Relaxed structures from a DFT study of the etch step (*O)3SiF + H2O(g) → (*O)2SiF(OH) + *OH (H2O breaking the Si-O back bond) on α-cristobalite SiO2(101) with 4.9 single silanols per nm²

They can include metastable forms and reference structures, such as a clean host or a free molecule. Learned potentials proposed many of the starting structures, and made any amorphous part.

A slab (FH17O64Si32), relaxed in r2SCAN+rVV10 with the first 40 atoms held:
114
Lattice="12.8567 0 0 -2.0524 12.6918 0 0 0 22.5" pbc="T T F"
H 7.08 2.814 6
H 3.353 5.987 6
H -0.375 9.16 6
H 8.755 12.333 6
H 1.73 0.184 6.474
H 10.859 3.357 6.474
H 7.132 6.53 6.474
H 3.405 9.703 6.474
O 5.86 1.102 7.332
O 2.133 4.275 7.332
O 11.262 7.448 7.332
O 7.535 10.621 7.332
Si 6.589 2.542 7.355
Si 2.862 5.715 7.355
Si -0.866 8.888 7.355
Si 8.264 12.061 7.355
Si 2.254 0.295 7.843
O 9.267 0.518 7.774
Si 11.383 3.467 7.843
O 5.539 3.691 7.774
Si 7.656 6.64 7.843
O 1.812 6.864 7.774
Si 3.929 9.813 7.843
O 10.941 10.037 7.774
O 0 2.816 7.898
O 9.129 5.989 7.898
O 5.402 9.162 7.898
O 1.675 12.335 7.898
Si 5.232 0.017 8.345
O 2.383 1.84 8.29
Si 1.505 3.19 8.345
O 11.512 5.013 8.29
Si 10.634 6.363 8.345
O 7.785 8.186 8.29
Si 6.907 9.536 8.345
O 4.058 11.358 8.29
O 7.806 2.577 8.414
O 4.078 5.75 8.414
O 0.351 8.923 8.414
O 9.481 12.096 8.414
Si 9.109 1.723 8.845
O 10.408 2.679 8.863
Si 5.377 4.892 8.855
O 6.678 5.849 8.863
Si 1.647 8.065 8.852
O 2.954 9.017 8.866
Si 10.778 11.237 8.853
O -0.774 12.19 8.864
O 5.266 0.628 9.838
O 1.541 3.835 9.821
O 10.67 7.014 9.817
O 6.897 10.16 9.837
O 8.941 1.148 10.344
O 1.429 7.486 10.344
O 10.552 10.67 10.347
O 5.194 4.316 10.355
O 0.141 2.127 11.225
O 9.181 5.362 11.202
Si 4.6 0.378 11.284
Si 0.887 3.564 11.265
Si 9.992 6.763 11.253
O 5.483 8.516 11.325
Si 6.279 9.926 11.307
O 1.765 11.657 11.273
O 3.588 1.592 11.607
O -0.159 4.744 11.608
O 8.986 7.974 11.594
O 5.276 11.141 11.684
Si 9.453 1.399 11.859
Si 5.675 4.509 11.892
Si 1.915 7.664 11.877
Si 11.078 10.842 11.87
O -0.311 10.2 12.017
O 10.908 0.764 12.117
O 7.155 3.91 12.124
O 3.389 7.033 12.066
O 9.57 2.966 12.217
Si 8.697 4.318 12.349
O 5.777 6.074 12.283
O 2.052 9.218 12.293
O -1.64 12.402 12.272
O 5.765 0.413 12.416
Si 12.463 1.103 12.371
O 2.052 3.596 12.388
O 11.148 6.745 12.382
Si 4.913 7.432 12.39
O 7.461 9.956 12.405
Si 1.212 10.601 12.384
Si -0.395 5.874 12.747
Si 5.088 12.338 12.746
O 8.383 0.656 12.815
Si 3.36 2.716 12.753
O 4.638 3.705 12.839
O 0.88 6.865 12.83
Si 8.771 9.077 12.764
O 10.047 10.066 12.846
O -0.173 1.802 13.826
O 8.922 5.005 13.81
O 1.382 11.271 13.842
O 4.985 8.056 13.897
H 0.725 1.749 14.183
O 3.005 1.989 14.165
H 9.824 4.957 14.158
O -0.756 5.157 14.163
O 8.433 8.341 14.172
F 4.96 11.727 14.203
H 3.365 1.107 14.317
H -0.391 4.28 14.323
H 8.746 7.438 14.293
H 5.864 8.187 14.273
H 1.947 10.75 14.47
H 3.527 9.173 14.85
O 3.101 9.885 15.351
H 3.807 10.535 15.444

A slab (FH17O64Si32), relaxed in r2SCAN+rVV10 with the first 40 atoms held:
114
Lattice="12.8567 0 0 -2.0524 12.6918 0 0 0 22.5" pbc="T T F"
H 7.08 2.814 6
H 3.353 5.987 6
H -0.375 9.16 6
H 8.755 12.333 6
H 1.73 0.184 6.474
H 10.859 3.357 6.474
H 7.132 6.53 6.474
H 3.405 9.703 6.474
O 5.86 1.102 7.332
O 2.133 4.275 7.332
O 11.262 7.448 7.332
O 7.535 10.621 7.332
Si 6.589 2.542 7.355
Si 2.862 5.715 7.355
Si -0.866 8.888 7.355
Si 8.264 12.061 7.355
Si 2.254 0.295 7.843
O 9.267 0.518 7.774
Si 11.383 3.467 7.843
O 5.539 3.691 7.774
Si 7.656 6.64 7.843
O 1.812 6.864 7.774
Si 3.929 9.813 7.843
O 10.941 10.037 7.774
O 0 2.816 7.898
O 9.129 5.989 7.898
O 5.402 9.162 7.898
O 1.675 12.335 7.898
Si 5.232 0.017 8.345
O 2.383 1.84 8.29
Si 1.505 3.19 8.345
O 11.512 5.013 8.29
Si 10.634 6.363 8.345
O 7.785 8.186 8.29
Si 6.907 9.536 8.345
O 4.058 11.358 8.29
O 7.806 2.577 8.414
O 4.078 5.75 8.414
O 0.351 8.923 8.414
O 9.481 12.096 8.414
Si 9.111 1.722 8.849
Si 10.776 11.237 8.848
O 10.409 2.679 8.862
Si 5.378 4.891 8.854
O 6.679 5.849 8.862
Si 1.649 8.062 8.85
O 2.949 9.023 8.866
O -0.771 12.186 8.867
O 5.216 0.615 9.849
O 1.541 3.858 9.807
O 10.682 7.022 9.813
O 6.906 10.173 9.832
O 5.207 4.301 10.348
O 1.45 7.464 10.336
O 10.534 10.662 10.336
O 8.965 1.153 10.356
O 0.214 2.123 11.232
O 9.219 5.357 11.197
Si 4.624 0.445 11.34
Si 0.911 3.584 11.26
Si 10.014 6.765 11.251
O 5.48 8.546 11.311
Si 6.292 9.941 11.305
O 1.799 11.718 11.459
O -0.168 4.738 11.602
O 8.999 7.967 11.595
O 3.626 1.657 11.69
O 5.305 11.167 11.689
Si 11.08 10.828 11.848
Si 9.505 1.401 11.865
Si 5.714 4.533 11.872
Si 1.955 7.635 11.864
O -0.311 10.154 11.956
O 10.97 0.783 12.111
O 7.187 3.908 12.101
O 3.431 7.023 12.059
O 9.603 2.968 12.227
O 5.849 6.105 12.204
Si 8.725 4.317 12.343
O 2.063 9.2 12.258
O -1.599 12.379 12.253
O 5.852 0.499 12.397
Si 12.53 1.098 12.373
O 2.083 3.68 12.361
O 11.174 6.759 12.379
Si 4.957 7.441 12.384
O 7.483 9.956 12.396
Si 1.193 10.548 12.383
Si -0.377 5.874 12.739
Si 5.134 12.364 12.75
O 8.463 0.638 12.84
Si 3.379 2.818 12.81
O 0.911 6.85 12.821
Si 8.785 9.071 12.762
O 10.067 10.058 12.846
O 4.678 3.784 12.858
O -0.083 1.771 13.833
O 8.937 5.015 13.802
O 5.052 8.02 13.89
O 1.251 11.096 13.927
H 0.834 1.782 14.153
O 2.971 2.206 14.24
H 9.835 4.962 14.158
O -0.742 5.177 14.165
O 8.467 8.339 14.175
F 4.923 11.773 14.203
H 8.716 7.411 14.262
H 5.925 8.201 14.256
H -0.328 4.332 14.368
H 0.939 10.49 14.604
H 3.599 1.611 14.727
H 2.181 12.34 14.882
O 4.495 0.415 15.422
H 5.456 0.415 15.404

A slab (FH17O64Si32), relaxed in r2SCAN+rVV10 with the first 40 atoms held:
114
Lattice="12.8567 0 0 -2.0524 12.6918 0 0 0 22.5" pbc="T T F"
H 7.08 2.814 6
H 3.353 5.987 6
H -0.375 9.16 6
H 8.755 12.333 6
H 1.73 0.184 6.474
H 10.859 3.357 6.474
H 7.132 6.53 6.474
H 3.405 9.703 6.474
O 5.86 1.102 7.332
O 2.133 4.275 7.332
O 11.262 7.448 7.332
O 7.535 10.621 7.332
Si 6.589 2.542 7.355
Si 2.862 5.715 7.355
Si -0.866 8.888 7.355
Si 8.264 12.061 7.355
Si 2.254 0.295 7.843
O 9.267 0.518 7.774
Si 11.383 3.467 7.843
O 5.539 3.691 7.774
Si 7.656 6.64 7.843
O 1.812 6.864 7.774
Si 3.929 9.813 7.843
O 10.941 10.037 7.774
O 0 2.816 7.898
O 9.129 5.989 7.898
O 5.402 9.162 7.898
O 1.675 12.335 7.898
Si 5.232 0.017 8.345
O 2.383 1.84 8.29
Si 1.505 3.19 8.345
O 11.512 5.013 8.29
Si 10.634 6.363 8.345
O 7.785 8.186 8.29
Si 6.907 9.536 8.345
O 4.058 11.358 8.29
O 7.806 2.577 8.414
O 4.078 5.75 8.414
O 0.351 8.923 8.414
O 9.481 12.096 8.414
Si 9.109 1.722 8.844
Si 1.646 8.063 8.849
Si 10.779 11.238 8.849
O 10.408 2.678 8.864
Si 5.376 4.891 8.854
O 6.679 5.846 8.863
O 2.952 9.018 8.866
O -0.773 12.191 8.864
O 5.274 0.636 9.836
O 1.554 3.845 9.815
O 10.652 7.006 9.825
O 6.9 10.149 9.843
O 8.947 1.137 10.341
O 5.182 4.305 10.348
O 1.418 7.482 10.337
O 10.571 10.671 10.344
O 0.162 2.132 11.208
Si 4.632 0.375 11.289
Si 0.907 3.569 11.26
O 9.21 5.364 11.264
Si 10.014 6.769 11.286
O 5.506 8.494 11.345
Si 6.311 9.894 11.324
O 1.822 11.641 11.28
O 3.604 1.566 11.638
O -0.138 4.741 11.615
O 9.02 7.983 11.65
O 5.299 11.106 11.715
Si 9.485 1.385 11.848
Si 5.698 4.486 11.875
Si 1.949 7.633 11.856
Si -1.733 10.855 11.855
O 3.419 6.987 11.992
O -0.268 10.2 11.994
O 10.944 0.747 12.087
O 7.17 3.853 12.058
O 9.596 2.949 12.204
O -1.579 12.417 12.247
Si 12.494 1.102 12.348
O 5.816 6.045 12.272
O 2.1 9.188 12.281
O 5.81 0.413 12.408
O 2.075 3.591 12.38
Si 8.695 4.285 12.361
O 11.198 6.753 12.386
Si 4.933 7.391 12.394
O 7.499 9.94 12.411
Si 1.258 10.567 12.361
Si 5.126 12.33 12.739
O 8.433 0.628 12.819
Si 3.38 2.716 12.758
O 4.667 3.688 12.839
Si -0.359 5.871 12.758
O 0.927 6.853 12.836
Si 8.834 9.109 12.808
O 10.103 10.107 12.85
O -0.157 1.797 13.809
O 1.425 11.223 13.838
O 8.802 4.892 13.858
O 5.087 7.922 13.912
H 0.743 1.763 14.162
O 3.012 2.014 14.184
H 9.679 5.1 14.199
O -0.686 5.16 14.182
F 4.968 11.745 14.216
H -0.417 4.24 14.287
H 4.42 8.511 14.303
O 8.703 8.468 14.283
H 3.405 1.153 14.362
H 7.936 7.916 14.46
H 1.952 10.691 14.458
O 3.395 9.769 15.242
H 4.042 10.488 15.174
H 3.352 9.531 16.173

A slab (FH17O64Si32), relaxed in r2SCAN+rVV10 with the first 40 atoms held:
114
Lattice="12.8567 0 0 -2.0524 12.6918 0 0 0 22.5" pbc="T T F"
H 7.08 2.814 6
H 3.353 5.987 6
H -0.375 9.16 6
H 8.755 12.333 6
H 1.73 0.184 6.474
H 10.859 3.357 6.474
H 7.132 6.53 6.474
H 3.405 9.703 6.474
O 5.86 1.102 7.332
O 2.133 4.275 7.332
O 11.262 7.448 7.332
O 7.535 10.621 7.332
Si 6.589 2.542 7.355
Si 2.862 5.715 7.355
Si -0.866 8.888 7.355
Si 8.264 12.061 7.355
Si 2.254 0.295 7.843
O 9.267 0.518 7.774
Si 11.383 3.467 7.843
O 5.539 3.691 7.774
Si 7.656 6.64 7.843
O 1.812 6.864 7.774
Si 3.929 9.813 7.843
O 10.941 10.037 7.774
O 0 2.816 7.898
O 9.129 5.989 7.898
O 5.402 9.162 7.898
O 1.675 12.335 7.898
Si 5.232 0.017 8.345
O 2.383 1.84 8.29
Si 1.505 3.19 8.345
O 11.512 5.013 8.29
Si 10.634 6.363 8.345
O 7.785 8.186 8.29
Si 6.907 9.536 8.345
O 4.058 11.358 8.29
O 7.806 2.577 8.414
O 4.078 5.75 8.414
O 0.351 8.923 8.414
O 9.481 12.096 8.414
Si 10.778 11.238 8.848
Si 9.108 1.722 8.85
O 10.409 2.677 8.863
Si 5.378 4.892 8.854
O 6.68 5.847 8.863
Si 1.647 8.064 8.852
O 2.952 9.018 8.866
O -0.773 12.19 8.865
O 5.259 0.632 9.837
O 1.538 3.833 9.823
O 10.672 7.016 9.816
O 6.907 10.159 9.837
O 1.426 7.493 10.347
O 10.553 10.66 10.338
O 8.942 1.159 10.355
O 5.192 4.313 10.352
O 0.143 2.124 11.238
O 9.212 5.337 11.195
Si 4.612 0.386 11.29
Si 0.888 3.562 11.268
Si 10 6.752 11.252
O 5.467 8.51 11.294
Si 6.278 9.91 11.301
O 1.77 11.663 11.283
O 3.596 1.594 11.627
O -0.158 4.74 11.616
O 8.982 7.948 11.605
O 5.288 11.133 11.677
Si 9.443 1.385 11.88
Si 5.681 4.521 11.884
Si 1.928 7.653 11.877
Si 11.077 10.834 11.858
O 3.394 7.013 12.047
O -0.308 10.194 12.011
O 10.908 0.759 12.126
O 7.159 3.914 12.11
O 9.559 2.951 12.258
Si 8.7 4.314 12.349
O 5.788 6.083 12.268
O 2.055 9.21 12.304
O -1.639 12.392 12.263
O 5.779 0.409 12.411
Si 12.463 1.093 12.373
O 2.053 3.599 12.39
O 11.159 6.747 12.38
Si 4.913 7.439 12.386
O 7.449 9.894 12.41
Si 1.216 10.587 12.36
Si -0.389 5.876 12.75
O 8.384 0.628 12.833
Si 3.369 2.734 12.757
O 4.647 3.718 12.838
O 0.889 6.862 12.835
Si 8.781 9.058 12.774
O 10.054 10.054 12.834
Si 5.087 12.306 12.766
O -0.163 1.763 13.842
O 8.907 5.038 13.798
O 1.365 11.285 13.827
O 4.96 8.06 13.877
H 0.751 1.753 14.161
O 3.002 2.032 14.181
H 9.803 4.988 14.162
O -0.754 5.172 14.173
H 8.659 7.334 14.194
O 8.562 8.296 14.197
H 5.78 8.43 14.216
F 4.891 11.674 14.194
H 3.448 1.206 14.395
H -0.37 4.308 14.355
H 1.805 10.774 14.511
O 8.171 10.901 15.277
H 8.941 11.467 15.372
H 8.49 10.014 15.474

A slab (FH17O64Si32), relaxed in r2SCAN+rVV10 with the first 40 atoms held:
114
Lattice="12.8567 0 0 -2.0524 12.6918 0 0 0 22.5" pbc="T T F"
H 7.08 2.814 6
H 3.353 5.987 6
H -0.375 9.16 6
H 8.755 12.333 6
H 1.73 0.184 6.474
H 10.859 3.357 6.474
H 7.132 6.53 6.474
H 3.405 9.703 6.474
O 5.86 1.102 7.332
O 2.133 4.275 7.332
O 11.262 7.448 7.332
O 7.535 10.621 7.332
Si 6.589 2.542 7.355
Si 2.862 5.715 7.355
Si -0.866 8.888 7.355
Si 8.264 12.061 7.355
Si 2.254 0.295 7.843
O 9.267 0.518 7.774
Si 11.383 3.467 7.843
O 5.539 3.691 7.774
Si 7.656 6.64 7.843
O 1.812 6.864 7.774
Si 3.929 9.813 7.843
O 10.941 10.037 7.774
O 0 2.816 7.898
O 9.129 5.989 7.898
O 5.402 9.162 7.898
O 1.675 12.335 7.898
Si 5.232 0.017 8.345
O 2.383 1.84 8.29
Si 1.505 3.19 8.345
O 11.512 5.013 8.29
Si 10.634 6.363 8.345
O 7.785 8.186 8.29
Si 6.907 9.536 8.345
O 4.058 11.358 8.29
O 7.806 2.577 8.414
O 4.078 5.75 8.414
O 0.351 8.923 8.414
O 9.481 12.096 8.414
Si 9.104 1.717 8.856
O 10.405 2.674 8.861
Si 5.378 4.891 8.856
O 6.68 5.845 8.862
Si 1.648 8.064 8.854
O 2.954 9.026 8.875
Si 10.782 11.239 8.852
O -0.77 12.192 8.863
O 5.26 0.658 9.825
O 1.521 3.838 9.819
O 10.645 7.005 9.825
O 6.907 10.157 9.83
O 8.913 1.139 10.352
O 5.183 4.312 10.352
O 1.443 7.504 10.353
O 10.608 10.671 10.354
O 0.012 2.201 11.218
Si 0.822 3.602 11.248
O 5.634 8.301 11.211
H 4.19 10.657 11.241
Si 4.59 0.466 11.273
O 9.116 5.422 11.257
Si 9.963 6.803 11.27
Si 6.249 9.804 11.26
O 1.933 11.65 11.323
O 3.427 1.563 11.523
O -0.18 4.825 11.567
O 8.99 8.048 11.595
O 5.049 10.843 11.638
Si 9.385 1.405 11.879
Si 5.645 4.431 11.902
Si 1.935 7.682 11.888
Si 11.082 10.919 11.884
O 7.135 3.842 12.109
O 3.414 7.071 12.067
O -0.284 10.342 12.124
O 10.836 0.757 12.155
O 9.564 2.988 12.164
O -1.674 12.489 12.238
O 2.06 9.244 12.293
O 5.701 0.721 12.4
Si 12.38 1.159 12.37
O 1.978 3.604 12.382
Si 8.662 4.313 12.356
O 5.734 5.964 12.389
O 11.129 6.794 12.395
Si 4.967 7.378 12.38
O 7.395 9.993 12.381
Si 1.267 10.646 12.424
Si 3.263 2.676 12.704
Si -0.407 5.922 12.738
Si 8.741 9.163 12.748
O 4.588 3.595 12.793
O 0.878 6.905 12.833
O 10.02 10.153 12.836
O 8.32 0.715 12.869
Si 6.859 0.493 13.497
O -0.232 1.85 13.825
O 8.862 4.942 13.842
O 5.097 8.148 13.801
H 4.871 10.994 13.754
O 1.455 11.314 13.896
O 2.879 1.948 14.109
O -0.748 5.182 14.145
H 0.673 1.788 14.164
H 9.753 4.877 14.209
H 5.973 8.2 14.202
O 8.396 8.454 14.168
H 3.291 1.104 14.323
H -0.373 4.308 14.297
H 2.347 11.279 14.269
O 4.598 11.769 14.261
H 8.848 7.637 14.397
F 6.62 1.583 14.609

A slab (FH17O64Si32), relaxed in r2SCAN+rVV10 with the first 40 atoms held:
114
Lattice="12.8567 0 0 -2.0524 12.6918 0 0 0 22.5" pbc="T T F"
H 7.08 2.814 6
H 3.353 5.987 6
H -0.375 9.16 6
H 8.755 12.333 6
H 1.73 0.184 6.474
H 10.859 3.357 6.474
H 7.132 6.53 6.474
H 3.405 9.703 6.474
O 5.86 1.102 7.332
O 2.133 4.275 7.332
O 11.262 7.448 7.332
O 7.535 10.621 7.332
Si 6.589 2.542 7.355
Si 2.862 5.715 7.355
Si -0.866 8.888 7.355
Si 8.264 12.061 7.355
Si 2.254 0.295 7.843
O 9.267 0.518 7.774
Si 11.383 3.467 7.843
O 5.539 3.691 7.774
Si 7.656 6.64 7.843
O 1.812 6.864 7.774
Si 3.929 9.813 7.843
O 10.941 10.037 7.774
O 0 2.816 7.898
O 9.129 5.989 7.898
O 5.402 9.162 7.898
O 1.675 12.335 7.898
Si 5.232 0.017 8.345
O 2.383 1.84 8.29
Si 1.505 3.19 8.345
O 11.512 5.013 8.29
Si 10.634 6.363 8.345
O 7.785 8.186 8.29
Si 6.907 9.536 8.345
O 4.058 11.358 8.29
O 7.806 2.577 8.414
O 4.078 5.75 8.414
O 0.351 8.923 8.414
O 9.481 12.096 8.414
Si 9.103 1.718 8.854
O 10.406 2.671 8.865
Si 5.376 4.892 8.854
O 6.678 5.847 8.863
Si 1.647 8.065 8.851
O 2.954 9.017 8.863
Si 10.784 11.239 8.853
O -0.772 12.196 8.86
O 5.293 0.646 9.831
O 1.525 3.849 9.812
O 10.624 7.01 9.824
O 6.959 10.142 9.835
O 8.894 1.12 10.35
O 1.418 7.51 10.348
O 5.169 4.32 10.35
O 10.624 10.682 10.357
H 5.285 11.84 10.939
O -0.02 2.244 11.199
Si 0.81 3.635 11.236
Si 4.573 0.477 11.263
O 9.069 5.483 11.286
Si 9.942 6.847 11.278
O 5.515 8.466 11.319
Si 6.271 9.897 11.274
O 1.834 11.707 11.297
O 3.46 1.634 11.484
O -0.181 4.866 11.541
O 5.154 11.062 11.493
O 8.994 8.112 11.6
Si 9.372 1.45 11.873
Si 5.617 4.482 11.9
Si 1.893 7.704 11.882
Si -1.769 10.963 11.887
O 9.532 3.037 12.101
O 7.097 3.882 12.125
O 3.359 7.051 12.07
O 10.818 0.803 12.164
O -0.295 10.373 12.169
O -1.675 12.543 12.206
O 5.704 6.034 12.34
O 2.039 9.262 12.284
O 5.682 0.703 12.405
Si 12.369 1.202 12.356
O 1.956 3.621 12.378
Si 8.625 4.352 12.364
O 11.114 6.811 12.391
Si 4.894 7.426 12.389
O 7.395 9.99 12.427
Si 1.267 10.674 12.416
Si 3.258 2.711 12.688
Si -0.428 5.938 12.734
O 4.554 3.67 12.809
O 0.845 6.936 12.844
Si 8.776 9.205 12.788
O 10.015 10.237 12.843
O 8.294 0.781 12.869
Si 6.841 0.531 13.51
O -0.238 1.899 13.809
O 5.085 8.166 13.83
O 8.788 4.908 13.874
H 5.009 11.04 13.858
O 1.508 11.346 13.883
H 0.669 1.84 14.143
O 2.886 1.943 14.075
O -0.75 5.167 14.126
H 3.261 1.07 14.242
H -0.473 4.246 14.209
H 9.679 5.098 14.194
O 8.691 8.526 14.249
H 2.415 11.316 14.22
O 4.628 11.81 14.292
H 7.95 7.945 14.434
F 6.57 1.627 14.606
H 4.695 7.763 14.608

A slab (FH17O64Si32), relaxed in r2SCAN+rVV10 with the first 40 atoms held:
114
Lattice="12.8567 0 0 -2.0524 12.6918 0 0 0 22.5" pbc="T T F"
H 7.08 2.814 6
H 3.353 5.987 6
H -0.375 9.16 6
H 8.755 12.333 6
H 1.73 0.184 6.474
H 10.859 3.357 6.474
H 7.132 6.53 6.474
H 3.405 9.703 6.474
O 5.86 1.102 7.332
O 2.133 4.275 7.332
O 11.262 7.448 7.332
O 7.535 10.621 7.332
Si 6.589 2.542 7.355
Si 2.862 5.715 7.355
Si -0.866 8.888 7.355
Si 8.264 12.061 7.355
Si 2.254 0.295 7.843
O 9.267 0.518 7.774
Si 11.383 3.467 7.843
O 5.539 3.691 7.774
Si 7.656 6.64 7.843
O 1.812 6.864 7.774
Si 3.929 9.813 7.843
O 10.941 10.037 7.774
O 0 2.816 7.898
O 9.129 5.989 7.898
O 5.402 9.162 7.898
O 1.675 12.335 7.898
Si 5.232 0.017 8.345
O 2.383 1.84 8.29
Si 1.505 3.19 8.345
O 11.512 5.013 8.29
Si 10.634 6.363 8.345
O 7.785 8.186 8.29
Si 6.907 9.536 8.345
O 4.058 11.358 8.29
O 7.806 2.577 8.414
O 4.078 5.75 8.414
O 0.351 8.923 8.414
O 9.481 12.096 8.414
Si 5.38 4.894 8.85
Si 9.102 1.717 8.856
O 10.407 2.671 8.863
O 6.682 5.845 8.862
Si 1.65 8.067 8.854
O 2.954 9.018 8.864
Si 10.779 11.24 8.852
O -0.772 12.192 8.865
O 5.253 0.666 9.819
O 1.528 3.803 9.838
O 10.67 7.01 9.82
O 6.91 10.176 9.822
O 5.2 4.313 10.348
O 8.894 1.154 10.359
O 1.441 7.517 10.359
O 10.583 10.688 10.359
O 0.006 2.156 11.232
O 9.153 5.404 11.229
O 5.666 8.327 11.222
Si 4.57 0.458 11.253
Si 0.828 3.552 11.265
Si 9.992 6.789 11.261
Si 6.264 9.842 11.261
O 1.841 11.686 11.325
O 3.425 1.588 11.496
O -0.166 4.78 11.587
O 9.008 8.016 11.593
O 5.087 10.9 11.577
Si 9.375 1.415 11.879
Si 5.676 4.466 11.887
Si 1.946 7.686 11.89
Si 11.069 10.89 11.89
O 3.43 7.08 12.049
O 10.808 0.723 12.145
O 7.157 3.859 12.118
O -0.3 10.301 12.091
O 9.591 2.991 12.173
Si 8.691 4.322 12.346
O 2.038 9.238 12.338
O -1.689 12.455 12.299
O 5.669 0.741 12.393
Si 12.351 1.121 12.376
O 1.963 3.522 12.428
O 5.761 5.994 12.368
O 11.159 6.772 12.385
Si 4.979 7.407 12.369
O 7.433 9.97 12.38
Si 1.247 10.634 12.409
H 4.858 10.928 12.523
Si 3.319 2.681 12.688
Si -0.383 5.899 12.739
O 4.608 3.643 12.785
O 0.908 6.869 12.831
Si 8.751 9.119 12.754
O 8.296 0.791 12.906
O 10.032 10.109 12.852
Si 6.825 0.564 13.485
O 12.547 1.834 13.835
O 8.898 4.974 13.825
O 5.074 8.14 13.811
O 1.507 11.255 13.901
O 3.149 1.875 14.11
O 4.685 11.769 14.143
H 1.149 12.135 14.069
H 9.801 4.942 14.169
O -0.734 5.165 14.151
H 5.953 8.315 14.168
O 8.422 8.388 14.168
H 0.541 1.694 14.263
H -0.414 4.263 14.267
H 8.743 7.49 14.301
H 3.812 11.475 14.435
F 6.53 1.643 14.606
H 3.81 2.08 14.778

A slab (FH17O64Si32), relaxed in r2SCAN+rVV10 with the first 40 atoms held:
114
Lattice="12.8567 0 0 -2.0524 12.6918 0 0 0 22.5" pbc="T T F"
H 7.08 2.814 6
H 3.353 5.987 6
H -0.375 9.16 6
H 8.755 12.333 6
H 1.73 0.184 6.474
H 10.859 3.357 6.474
H 7.132 6.53 6.474
H 3.405 9.703 6.474
O 5.86 1.102 7.332
O 2.133 4.275 7.332
O 11.262 7.448 7.332
O 7.535 10.621 7.332
Si 6.589 2.542 7.355
Si 2.862 5.715 7.355
Si -0.866 8.888 7.355
Si 8.264 12.061 7.355
Si 2.254 0.294 7.843
O 9.266 0.518 7.774
Si 11.383 3.467 7.843
O 5.539 3.691 7.774
Si 7.656 6.64 7.843
O 1.812 6.864 7.774
Si 3.929 9.813 7.843
O 10.942 10.037 7.774
O 0 2.816 7.898
O 9.129 5.989 7.898
O 5.402 9.162 7.898
O 1.675 12.335 7.898
Si 5.232 0.017 8.345
O 2.383 1.84 8.29
Si 1.505 3.19 8.345
O 11.512 5.013 8.29
Si 10.634 6.363 8.345
O 7.785 8.186 8.29
Si 6.907 9.536 8.345
O 4.058 11.358 8.29
O 7.806 2.577 8.414
O 4.078 5.75 8.414
O 0.351 8.923 8.414
O 9.48 12.096 8.414
Si 9.105 1.718 8.852
O 10.406 2.675 8.862
Si 5.378 4.891 8.856
O 6.681 5.844 8.863
Si 1.651 8.067 8.853
O 2.955 9.018 8.864
Si 10.78 11.239 8.851
O -0.773 12.192 8.864
O 5.26 0.66 9.826
O 1.52 3.84 9.819
O 10.646 7.009 9.824
O 6.907 10.169 9.826
O 8.925 1.139 10.35
O 5.187 4.31 10.354
O 1.45 7.517 10.36
O 10.589 10.672 10.352
O 0.011 2.215 11.233
Si 0.823 3.617 11.25
O 5.652 8.315 11.233
Si 6.229 9.837 11.249
Si 4.557 0.456 11.252
O 9.092 5.456 11.26
Si 9.958 6.824 11.266
O 1.813 11.688 11.303
O 3.434 1.601 11.488
O 5.027 10.889 11.503
O -0.178 4.841 11.564
O 8.996 8.076 11.589
Si 9.401 1.439 11.864
Si 5.644 4.437 11.905
Si 1.936 7.708 11.894
Si 11.058 10.921 11.881
O 9.58 3.023 12.121
O 7.134 3.847 12.128
O 3.415 7.105 12.097
O -0.325 10.313 12.132
O 10.835 0.779 12.186
O -1.677 12.492 12.226
O 2.035 9.266 12.318
O 5.647 0.678 12.424
Si 12.389 1.167 12.38
O 1.98 3.622 12.385
Si 8.661 4.333 12.351
O 5.725 5.97 12.384
O 11.122 6.805 12.394
Si 4.975 7.394 12.387
O 7.378 10.005 12.388
Si 1.223 10.656 12.408
H 4.648 10.846 12.392
Si 3.263 2.683 12.689
Si -0.408 5.94 12.733
Si 8.722 9.18 12.743
O 4.589 3.6 12.802
O 0.877 6.919 12.834
O 9.991 10.181 12.846
O 8.313 0.792 12.87
Si 6.849 0.564 13.467
O -0.208 1.838 13.842
O 8.882 4.931 13.846
O 5.137 8.137 13.825
O 1.406 11.347 13.879
H 0.712 1.803 14.146
O 2.88 1.916 14.076
O -0.76 5.2 14.14
O 4.616 11.765 14.125
H 3.219 1.023 14.21
H 9.793 4.912 14.169
H 6.039 8.184 14.169
O 8.373 8.464 14.165
H -0.356 4.342 14.312
H 2.256 11.195 14.306
H 8.861 7.676 14.416
F 6.613 1.636 14.598
H 5.344 11.381 14.62
